Relaxed structures from a DFT study of gaseous TaMe; name: methyltantalum

They can include metastable forms and fragments. An ion may have rearranged or come apart. Learned potentials proposed many of the starting structures.

The neutral form of TaMe (1 C, 3 H and 1 Ta atoms, triplet), relaxed in ωB97X-D3(BJ):
5
pbc="F F F"
Ta -0.325 -0.692 1.738
C 0.033 0.071 -0.178
H -0.807 0.708 -0.489
H 0.956 0.668 -0.176
H 0.142 -0.756 -0.895

The cation of TaMe (1 C, 3 H and 1 Ta atoms, charge +1, quartet), relaxed in ωB97X-D3(BJ):
5
pbc="F F F"
Ta -0.764 -1.393 0.974
C 0.078 0.144 -0.099
H 1.139 -0.079 -0.282
H -0.008 1.082 0.467
H -0.446 0.245 -1.06

The anion of TaMe (1 C, 3 H and 1 Ta atoms, charge -1, quartet), relaxed in ωB97X-D3(BJ):
5
pbc="F F F"
Ta -0.345 -0.811 1.794
C 0.033 0.106 -0.167
H -0.8 0.729 -0.535
H 0.958 0.705 -0.208
H 0.154 -0.73 -0.884
